Relaxed surfaces of SBF7 (I23)

Miller indices refer to the conventional cell with roughly a = 12.5 Å. A slab's termination, or an adsorbate's site, needn't be the most stable one. Unless it was free, the lattice is the bulk crystal's, which may come from another functional.

A (110) slab (8 B, 56 F and 8 S atoms), relaxed in r2SCAN+rVV10:
72
Lattice="10.5005 0 0 -3.5002 9.9 0 0 0 29.3998" pbc="T T F"
F 1.479 2.057 6.813
F 7.002 8.371 6.857
F 4.882 9.089 7.297
F -0.286 0.938 7.761
B 1.049 1.42 7.922
F 5.607 7.1 8.134
S 6.093 8.559 8.082
F 1.858 0.297 8.237
F 1.048 2.272 9.056
F 9.103 3.34 9.099
F -2.461 7.55 9.1
F 7.948 1.031 9.577
F 0.155 8.876 9.57
F 4.495 8.667 9.899
F 3.664 1.231 9.97
S -0.93 2.687 10.402
F -2.007 5.717 10.397
B -2.468 6.999 10.409
S -0.615 9.892 10.417
F 2.6 9.854 10.398
B 3.962 9.886 10.394
F -0.015 3.826 10.857
F 6.705 7.061 10.893
F 8.357 3.087 11.248
F -1.667 7.825 11.229
F 7.972 0.179 11.699
F 0.158 9.655 11.719
F 1.854 1.73 11.808
F -0.29 1.814 12.601
F 4.844 7.609 12.655
S 6.058 8.536 12.746
B 1.033 1.426 12.918
F 1.042 0.021 13.093
F 6.964 7.572 13.516
F 1.473 2.062 14.043
F 5.58 9.34 13.957
F 3.446 3.424 15.442
F 4.953 7.026 15.357
F 1.317 4.14 15.884
F 3.173 5.94 16.306
B 4.501 6.4 16.481
F 2.059 2.153 16.745
S 2.529 3.608 16.653
F 5.307 5.281 16.799
F 4.513 7.275 17.592
F 4.511 2.626 17.701
F 2.05 8.317 17.681
F 7.125 3.958 18.152
F 0.933 5.987 18.171
F 0.922 3.725 18.507
F 7.113 6.212 18.543
F 4.923 0.786 19.001
B 4.5 2.081 19.006
F -0.941 4.964 19.002
B 0.422 4.956 18.991
S 6.344 4.969 18.998
S 2.531 7.668 18.983
F 3.439 8.814 19.43
F 3.173 2.177 19.501
F 5.323 2.887 19.822
F 1.316 8.055 19.83
F 7.115 4.745 20.301
F 0.938 5.146 20.299
F 5.293 6.695 20.344
F 3.161 6.801 21.163
F 1.325 2.703 21.265
S 2.539 3.647 21.318
B 4.489 6.412 21.478
F 4.48 4.993 21.639
F 3.442 2.682 22.103
F 2.058 4.442 22.542
F 4.947 7.03 22.587

A (211) slab (12 B, 84 F and 12 S atoms), relaxed in r2SCAN+rVV10 with the first 67 atoms held:
108
Lattice="10.5005 0 0 0 17.1473 0 0 0 31.5133" pbc="T T F"
F 5.327 2.195 11.293
F 8.475 8.574 11.75
F 0.948 0.82 12.007
F 3.194 2.682 11.958
F 7.136 0.452 12.213
B 4.521 2.5 12.415
B 4.521 14.648 12.415
F 5.327 15.772 12.713
F 3.194 14.952 12.801
B 8.021 8.574 13.036
F 4.975 3.613 13.058
F 6.694 8.087 13.106
F 5.573 10.825 13.12
F 4.975 13.534 13.058
F 4.532 1.375 13.275
F 6.959 5.473 13.61
F 4.834 6.322 13.642
F 8.032 9.88 13.58
S 2.546 0 13.671
F 8.827 7.754 13.861
F 1.334 16.298 14.062
F 2.072 1.301 14.323
F 6.959 12.126 14.393
S 6.046 6.237 14.573
S 6.046 10.911 14.573
F 4.448 9.06 14.694
F 3.459 16.695 14.813
F 0.135 9.422 14.91
F 4.834 11.674 15.112
F 5.573 5.021 15.373
F 0.135 7.273 15.693
F 2.575 8.574 15.922
B 3.939 8.574 15.922
S 9.863 8.574 15.922
F 8.032 5.892 15.962
F 4.448 7.267 16.114
F 8.827 10.769 16.243
F 1.475 0 16.7
F 6.694 11.255 16.908
F 4.448 9.393 16.957
F 0.135 9.026 17.163
B 8.021 6.074 17.365
B 8.021 11.073 17.365
F 8.827 7.198 17.663
F 6.694 6.379 17.751
B 1.02 0 17.986
F 8.475 4.961 18.008
F 8.475 12.187 18.008
F 9.073 2.252 18.07
F 10.194 16.661 18.056
F 8.032 9.949 18.225
F 1.032 1.306 18.53
S 6.046 8.574 18.621
F 10.459 14.047 18.56
F 8.334 14.896 18.592
F 1.827 16.327 18.811
F 4.834 7.725 19.012
F 10.459 3.553 19.343
F 5.573 9.875 19.273
S 9.546 2.337 19.523
S 9.546 14.81 19.523
F 7.948 0.487 19.644
F 6.959 8.121 19.763
F 3.635 0.849 19.86
F 8.334 3.101 20.062
F 9.073 13.594 20.323
F 3.635 15.846 20.643
F 4.944 0.017 6.825
B 4.513 17.139 8.101
F 2.102 2.256 8.178
F 3.181 16.64 8.196
F 4.505 1.296 8.679
F 3.48 14.046 8.663
F 1.359 14.888 8.69
F 5.325 16.322 8.925
F 3.489 3.544 9.451
S 2.574 2.324 9.638
S 2.575 14.824 9.629
F 0.961 0.514 9.741
F 7.137 0.846 9.959
F 1.362 3.119 10.153
F 2.091 13.594 10.415
F 7.139 15.844 10.746
B 0.451 0.008 10.964
F 4.53 14.465 11.008
S 6.364 17.145 10.972
F 9.59 17.136 10.955
F 0.978 15.85 11.14
S 2.861 0 20.875
F 6.076 0.019 20.879
B 7.439 0.001 20.872
F 1.016 14.483 20.898
F 7.933 15.837 21.059
F 1.822 2.184 21.185
F 10.185 2.668 21.841
F 7.962 0.813 21.909
F 3.636 0.453 22.114
B 1.016 2.498 22.308
B 1.016 14.652 22.308
F 1.835 15.773 22.602
F 10.185 14.997 22.687
F 1.438 13.539 22.946
F 1.462 3.594 22.958
F 1.015 1.352 23.157
S 9.578 0.005 23.538
F 8.362 16.309 23.961
F 9.098 1.3 24.216
F 10.484 16.7 24.693

A (321) slab (16 B, 112 F and 16 S atoms), relaxed in r2SCAN+rVV10 with the first 99 atoms held:
144
Lattice="10.5005 0 0 -3.5002 26.1929 0 0 0 31.1051" pbc="T T F"
F 3.459 10.489 11.281
F 3.194 13.151 11.281
B 4.521 13.642 11.303
F 1.334 11.316 11.473
F 1.827 24.546 11.627
F 2.072 15.837 11.811
B 1.02 19.724 11.842
F 5.327 12.681 11.958
F 4.532 14.822 12.084
F -2.552 23.06 12.068
F 3.635 22.661 12.201
F 1.475 18.509 12.262
F -0.307 19.95 12.278
F 1.827 20.772 12.346
S 2.546 11.057 12.371
F -0.307 24.898 12.372
B 1.02 24.633 12.786
F 2.072 9.711 12.927
F 0.948 13.806 13.024
F 8.475 4.53 13.281
F 7.136 14.121 13.304
S 2.546 15.646 13.254
F 3.459 16.874 13.307
F 1.032 23.366 13.418
S -0.954 21.941 13.547
F 1.475 25.605 13.628
F 4.532 10.456 13.67
F 7.136 11.862 13.667
F -2.166 21.034 13.771
F 1.334 16.294 13.928
F 0.948 11.777 14.079
F -0.925 13.096 14.137
B 0.439 13.096 14.137
S 6.362 13.096 14.137
F -1.428 23.095 14.434
F 6.959 1.134 14.521
F 6.694 3.796 14.521
B 8.021 4.287 14.544
F -0.042 21.281 14.583
F 4.834 1.962 14.713
F 5.327 15.191 14.867
F 5.573 6.483 15.052
B 4.521 10.369 15.082
F 8.827 3.326 15.199
F 8.032 5.467 15.325
F 0.948 13.706 15.309
F 7.136 13.306 15.442
F 4.975 9.154 15.503
F 3.194 10.595 15.519
S 6.046 1.702 15.611
F 5.327 11.417 15.587
F 3.194 15.543 15.613
B 4.521 15.278 16.027
F 5.573 0.357 16.168
F 4.448 4.452 16.264
F 0.135 4.767 16.544
S 6.046 6.292 16.495
F 6.959 7.52 16.548
F -2.025 21.369 16.522
F 4.532 14.012 16.658
S 2.546 12.586 16.787
F 8.032 1.101 16.91
F 0.135 2.507 16.907
F 4.975 16.25 16.869
F 1.334 11.679 17.011
F 4.834 6.94 17.168
F 4.448 2.423 17.32
F 2.575 3.742 17.378
B 3.939 3.742 17.378
S 9.863 3.742 17.378
F 2.072 13.741 17.674
F 3.459 11.926 17.824
F 6.959 17.972 17.762
F 6.694 20.634 17.762
B -2.48 21.126 17.784
F 4.834 18.8 17.954
F 8.827 5.837 18.108
B 8.021 1.015 18.323
F 5.573 23.321 18.292
F -1.673 20.165 18.439
F 4.448 4.351 18.549
F -2.468 22.306 18.565
F 0.135 3.951 18.682
F 4.975 25.993 18.744
F 6.694 1.241 18.759
F 8.827 2.062 18.827
F 6.694 6.189 18.853
S 6.046 18.54 18.852
B 8.021 5.924 19.267
F 5.573 17.195 19.408
F 4.448 21.29 19.505
S 6.046 23.13 19.735
F 0.135 21.605 19.785
F 6.959 24.358 19.788
F 8.032 4.657 19.899
S 6.046 3.232 20.028
F 8.475 6.896 20.109
F 0.135 19.346 20.148
F 8.032 17.939 20.151
F 1.446 23.254 6.827
F -0.019 19.845 8.041
F -0.317 22.479 8.074
B 1.015 22.989 8.076
F -2.139 20.668 8.226
F -1.397 25.2 8.581
F 1.827 22.03 8.73
F 1.008 24.159 8.889
S -0.925 20.427 9.136
F -1.409 19.07 9.674
F -2.537 23.192 9.786
F 4.97 13.882 10.047
S -0.924 24.989 10.027
F 3.491 0.029 10.075
F 3.639 23.476 10.063
F 1.03 19.81 10.426
F 3.639 21.216 10.427
F -2.136 25.673 10.683
F -2.521 21.147 10.815
F 6.091 22.444 10.875
S 2.865 22.451 10.896
B 7.453 22.462 10.889
F 4.833 2.321 20.269
F 4.832 23.778 20.406
F 4.438 19.255 20.55
S -0.638 20.58 20.622
F 2.577 20.589 20.626
B 3.94 20.578 20.617
F 5.565 4.378 20.927
F 6.95 2.571 21.078
F -1.679 22.662 21.34
B 8.024 17.855 21.566
F 4.461 21.177 21.79
F 0.138 20.791 21.924
F -2.058 16.646 22
F 6.689 18.126 21.993
F -1.662 18.905 22.062
F 6.683 23.013 22.075
B -2.487 22.76 22.502
F -2.486 21.475 23.122
S 6.08 20.075 23.238
F -2.041 23.715 23.346
F 4.865 19.164 23.491
F 5.597 21.215 24.15
F 6.987 19.412 24.286

A (310) slab (12 B, 84 F and 12 S atoms), relaxed in r2SCAN+rVV10:
108
Lattice="12.1249 0 0 -6.0625 19.1712 0 0 0 27.9787" pbc="T T F"
F -1.897 7.49 6.785
F 2.557 6.12 6.925
F -1.275 5.363 7.323
F 0.604 7.231 7.389
F 1.91 9.886 7.601
B 1.762 6.586 7.91
S -1.632 6.667 8.055
F -0.595 9.732 8.229
F 9.021 6.3 8.308
F -2.546 10.9 8.537
F 2.439 7.54 8.722
F 1.314 5.549 8.767
B -1.753 9.928 9.034
F -2.433 8.677 9.095
S 1.64 9.769 9.109
F 1.286 11.251 9.32
F 3.111 9.905 9.538
F -1.328 5.154 9.922
F -1.306 10.225 10.346
F -1.893 18.923 10.638
F 3.119 5.459 10.741
F 2.503 17.542 10.76
F 1.269 4.129 10.952
B 10.35 5.448 11.237
S 1.657 5.592 11.176
F 9.626 6.661 11.184
F -1.253 16.807 11.208
F 0.588 18.698 11.269
F 7.985 2.178 11.419
F 1.331 9.831 11.513
F 2.495 7.863 11.604
F 9.582 4.435 11.727
B 1.754 18.039 11.767
S -1.624 18.117 11.919
F 5.42 2.047 12.041
F -0.632 5.659 12.043
F 9.003 9.093 11.953
S -1.663 8.724 12.228
F -3.097 17.742 12.167
F 3.473 3.208 12.374
B 1.773 8.798 12.38
F 2.468 18.987 12.541
F 1.307 17.019 12.646
F 1.908 5.481 12.683
F 3.598 0.988 12.93
S 7.729 2.082 12.926
B 4.286 2.227 12.859
F 0.627 8.146 12.891
F -1.28 10.022 12.944
F 7.354 3.553 13.133
F 9.188 2.205 13.368
F 2.542 9.304 13.385
F -1.921 7.896 13.49
F -1.328 16.63 13.811
F 4.735 2.541 14.167
F 4.141 11.275 14.488
F 8.604 9.868 14.594
F 3.126 16.967 14.611
F 1.292 15.618 14.846
F 4.782 9.149 15.035
F -2.464 18.183 15.049
F 6.69 11.025 15.087
B -1.777 16.944 15.119
S 1.666 17.089 15.053
F 7.37 2.153 15.332
F -4.155 13.69 15.296
F 8.53 0.184 15.437
B 7.835 10.374 15.599
F -2.589 15.964 15.604
F 2.966 1.429 15.811
S 4.4 10.447 15.75
F 5.43 13.512 15.935
F -0.642 17.125 15.937
F 2.94 10.078 16.026
S 4.438 1.054 16.06
B 7.817 1.133 16.212
F 3.519 14.737 16.252
F -3.567 11.308 16.375
F 7.394 9.34 16.466
F 1.923 16.994 16.559
F 6.65 0.473 16.709
B 4.288 13.723 16.742
F 4.81 2.364 16.771
F 3.564 12.51 16.795
S 7.72 13.579 16.803
F 7.331 15.043 17.026
F 8.565 1.629 17.219
F -2.944 13.712 17.237
F 4.17 0.249 17.341
F 4.757 8.946 17.633
F 4.735 14.018 18.056
F 9.174 9.266 18.441
F 7.349 7.921 18.659
B 4.31 9.243 18.945
S 7.703 9.402 18.869
F 3.63 10.494 18.884
F 7.377 13.622 19.211
F -3.624 11.631 19.257
F 3.517 8.271 19.441
F 5.468 9.439 19.75
F 2.959 12.872 19.671
S 4.431 12.504 19.923
B 7.824 12.586 20.069
F 7.973 9.285 20.378
F 6.667 11.94 20.59
F 4.787 13.808 20.656
F -3.505 13.051 21.054
F 4.166 11.681 21.194

A (301) slab (12 B, 84 F and 12 S atoms), relaxed in r2SCAN+rVV10:
108
Lattice="12.1249 0 0 6.0625 19.1712 0 0 0 28.3831" pbc="T T F"
F 13.387 6.886 6.784
F 9.594 6.097 7.119
F 10.8 7.918 7.821
F 10.852 10.494 8.011
F 1.9 5.161 8.13
B 10.356 6.596 8.113
F 3.106 7.094 8.111
F 13.443 9.05 8.197
F 11.522 5.805 8.328
S 13.76 6.671 8.259
F 14.646 10.923 8.75
F 9.01 9.521 8.94
B 13.886 9.92 9.234
F 9.655 6.651 9.344
S 10.481 9.768 9.313
F 12.721 10.414 9.889
F 10.216 11.046 10.128
F 14.59 9.126 10.175
F 10.214 4.325 10.545
F 2.471 6.237 10.493
F 13.374 18.32 10.644
F 12.759 4.907 10.792
F 9.623 17.518 10.974
B 1.77 5.444 11.439
S 10.473 5.585 11.373
F 9.649 8.75 11.353
F 4.751 0.182 11.664
F 9.014 5.859 11.745
F 4.778 2.787 11.827
F 2.569 4.457 11.933
F 7.388 1.352 12.041
F 14.018 16.609 12.011
B 10.369 18.042 11.969
F 15.221 18.542 11.961
S 13.749 18.119 12.12
F 11.537 17.253 12.211
S 13.778 8.731 12.435
F 11.49 9.623 12.395
F 8.653 3.194 12.549
F 13.444 6.301 12.469
F 14.038 10.235 12.545
F 3.113 8.286 12.557
B 10.355 8.801 12.583
F 10.856 4.872 12.673
F 2.94 1.808 12.776
F 10.809 7.494 12.875
S 4.399 2.089 13.137
B 7.841 2.226 13.061
F 9.654 18.106 13.191
F 9.559 9.28 13.58
F 6.709 2.783 13.692
F 4.144 3.363 13.947
F 13.401 8.504 13.902
F 8.532 1.441 14.021
F 10.207 15.808 14.436
F 14.594 17.73 14.363
F 7.338 10.667 14.481
F 12.772 16.389 14.692
F 3.497 9.891 14.803
F 3.591 1.065 15.192
S 10.462 17.082 15.246
B 13.904 16.945 15.322
F 4.746 11.678 15.508
F 9.003 17.363 15.608
F 4.793 14.299 15.71
F 7.975 8.936 15.838
B 4.293 10.37 15.8
F 9.175 10.885 15.826
F 14.715 15.978 15.834
S 7.716 10.441 15.948
F 7.382 12.87 15.914
F 5.427 9.548 15.988
F 5.475 1.918 16.172
S 7.687 1.053 16.263
F 13.45 17.82 16.342
F 9.158 0.629 16.422
B 4.306 1.13 16.414
F 7.956 2.562 16.372
F 8.632 14.714 16.45
F 15.076 13.312 16.638
F 10.841 16.384 16.556
F 10.814 18.989 16.719
B 7.833 13.727 16.944
F 3.587 10.421 17.03
S 4.411 13.586 17.01
F 3.561 1.653 17.409
F 6.697 14.265 17.591
F 7.312 0.851 17.739
F 16.277 14.847 17.838
F 8.534 12.935 17.89
F 8.528 10.045 18.209
F 4.154 8.126 18.255
F 6.659 8.757 18.495
F 15.718 12.52 19.039
B 7.823 9.251 19.149
S 4.419 9.403 19.07
F 15.073 9.65 19.443
F 8.584 8.248 19.633
S 7.698 12.501 20.124
F 5.459 13.366 20.055
F 7.38 10.121 20.186
F 9.168 12.077 20.273
B 4.294 12.575 20.27
F 7.963 14.01 20.254
F 4.789 8.677 20.373
F 4.737 11.254 20.562
F 15.656 13.074 21.265
F 7.324 12.285 21.599

A (100) slab (8 B, 56 F and 8 S atoms), relaxed in r2SCAN+rVV10:
72
Lattice="12.1249 0 0 0 12.1249 0 0 0 25.8873" pbc="T T F"
F 10.845 1.897 6.786
F 1.28 10.228 6.786
F 1.323 0.603 7.432
F 2.517 2.561 7.361
F 9.608 9.564 7.361
F 10.802 11.522 7.432
F 9.005 1.27 7.979
F 3.12 10.855 7.979
B 1.757 1.761 8.138
B 10.368 10.364 8.138
S 10.474 1.629 8.253
S 1.651 10.496 8.253
F 0.587 2.432 8.594
F 10.204 3.1 8.612
F 1.92 9.025 8.612
F 11.538 9.692 8.594
F 2.458 1.314 9.286
F 9.667 10.811 9.286
F 9.643 1.325 10.513
F 2.482 10.799 10.513
F 11.477 2.496 11.222
F 1.899 3.13 11.173
F 10.226 8.995 11.173
F 0.648 9.629 11.222
S 1.642 1.669 11.55
S 10.483 10.456 11.55
B 10.348 1.768 11.662
B 1.777 10.357 11.662
F 3.102 1.291 11.812
F 9.023 10.834 11.812
F 10.811 0.624 12.353
F 1.314 11.501 12.353
F 9.548 2.533 12.458
F 2.577 9.592 12.458
F 7.324 4.139 12.876
F 4.801 7.986 12.876
F 1.261 1.924 13.011
F 10.864 10.201 13.011
F 3.485 3.53 13.429
F 8.64 8.595 13.429
F 4.748 5.439 13.535
F 7.377 6.686 13.535
F 9.165 4.772 14.076
F 2.96 7.353 14.076
B 4.285 4.294 14.225
B 7.839 7.83 14.225
S 7.705 4.393 14.338
S 4.42 7.731 14.338
F 7.962 2.933 14.715
F 5.414 3.567 14.666
F 6.711 8.558 14.666
F 4.163 9.192 14.715
F 3.581 4.737 15.374
F 8.544 7.388 15.374
F 8.521 4.749 16.601
F 3.604 7.376 16.601
F 4.142 2.963 17.275
F 6.649 3.63 17.293
F 5.476 8.495 17.293
F 7.983 9.162 17.275
S 4.412 4.433 17.635
S 7.713 7.692 17.635
B 7.819 4.301 17.75
B 4.306 7.824 17.75
F 2.942 4.793 17.908
F 9.183 7.332 17.908
F 8.58 3.501 18.526
F 7.386 5.459 18.456
F 4.739 6.666 18.456
F 3.545 8.624 18.526
F 4.783 4.165 19.101
F 7.342 7.96 19.101

A (111) slab (12 B, 84 F and 12 S atoms), relaxed in r2SCAN+rVV10 with the first 65 atoms held:
108
Lattice="17.1473 0 0 8.5736 14.85 0 0 0 28.6609" pbc="T T F"
F 16.695 3.841 11.184
F 22.62 12.538 11.184
F 12.126 13.321 11.184
B 8.574 4.95 11.664
B 2.5 1.443 12.246
B 14.648 1.443 12.246
F 9.06 3.722 12.173
F 7.267 5.142 12.173
F 9.393 5.985 12.173
B 8.574 11.964 12.246
F 14.466 0.04 12.257
F 1.375 2.303 12.257
F 9.88 12.508 12.257
F 6.322 2.67 12.559
F 11.674 4.14 12.559
F 7.725 8.04 12.559
F 3.613 2.086 12.7
F 13.534 2.086 12.7
F 8.574 10.678 12.7
F 2.195 0.321 13.052
F 15.772 1.741 13.052
F 7.754 12.789 13.052
F 10.825 2.148 13.298
F 5.021 4.401 13.298
F 9.875 8.301 13.298
S 6.237 3.601 13.771
S 10.911 3.601 13.771
S 8.574 7.649 13.771
F 17.147 9.9 13.8
S 0 0 14.087
F 8.087 2.134 14.419
F 11.255 5.936 14.419
F 6.379 6.779 14.419
F 5.473 2.638 14.684
F 12.126 3.421 14.684
F 8.121 8.791 14.684
F 17.599 1.241 14.861
F 9.422 13.838 14.861
F 24.42 14.621 14.861
B 17.147 9.9 15.164
B 8.574 2.064 15.746
B 6.074 6.393 15.746
B 11.073 6.393 15.746
F 17.634 8.672 15.673
F 15.841 10.092 15.673
F 17.967 10.935 15.673
F 9.88 2.608 15.757
F 5.892 4.99 15.757
F 9.949 7.253 15.757
F 14.896 7.62 16.059
F 20.248 9.09 16.059
F 16.298 12.99 16.059
F 8.574 0.778 16.2
F 4.961 7.036 16.2
F 12.187 7.036 16.2
F 7.754 2.889 16.552
F 10.769 5.271 16.552
F 7.198 6.691 16.552
F 19.399 7.098 16.798
F 13.594 9.351 16.798
F 18.448 13.251 16.798
S 14.81 8.551 17.271
S 19.484 8.551 17.271
S 17.147 12.599 17.271
S 8.574 4.95 17.588
F 0 0 6.85
B 0 0 8.196
F 15.838 0.173 8.726
F 0.804 1.048 8.726
F 9.079 13.629 8.726
F 16.297 3.088 9.07
F 23.471 12.57 9.07
F 11.673 14.042 9.07
F 18.441 3.351 9.804
F 10.829 12.054 9.804
F 22.172 14.294 9.804
S 17.145 2.681 10.283
F 8.574 4.95 10.308
S 10.897 13.511 10.283
S 23.4 13.507 10.283
F 2.677 0.981 10.918
F 14.96 1.828 10.918
F 8.084 12.041 10.918
F 16.656 7.09 17.913
F 19.827 10.879 17.913
F 14.959 11.731 17.913
F 14.043 7.586 18.181
F 20.704 8.369 18.181
F 16.695 13.746 18.181
F 9.422 3.942 18.375
F 7.277 4.719 18.375
F 9.022 6.188 18.375
B 17.148 7.01 19.24
F 18.459 7.555 19.242
F 14.46 9.936 19.242
B 14.644 11.344 19.24
B 19.649 11.346 19.24
F 18.522 12.209 19.242
F 17.133 5.742 19.706
F 13.553 11.991 19.706
F 20.756 11.967 19.706
F 16.338 7.868 20.04
F 19.312 10.215 20.04
F 15.792 11.617 20.04
S 17.147 9.9 21.034
F 17.993 8.893 21.832
F 15.852 9.671 21.832
F 17.597 11.136 21.832
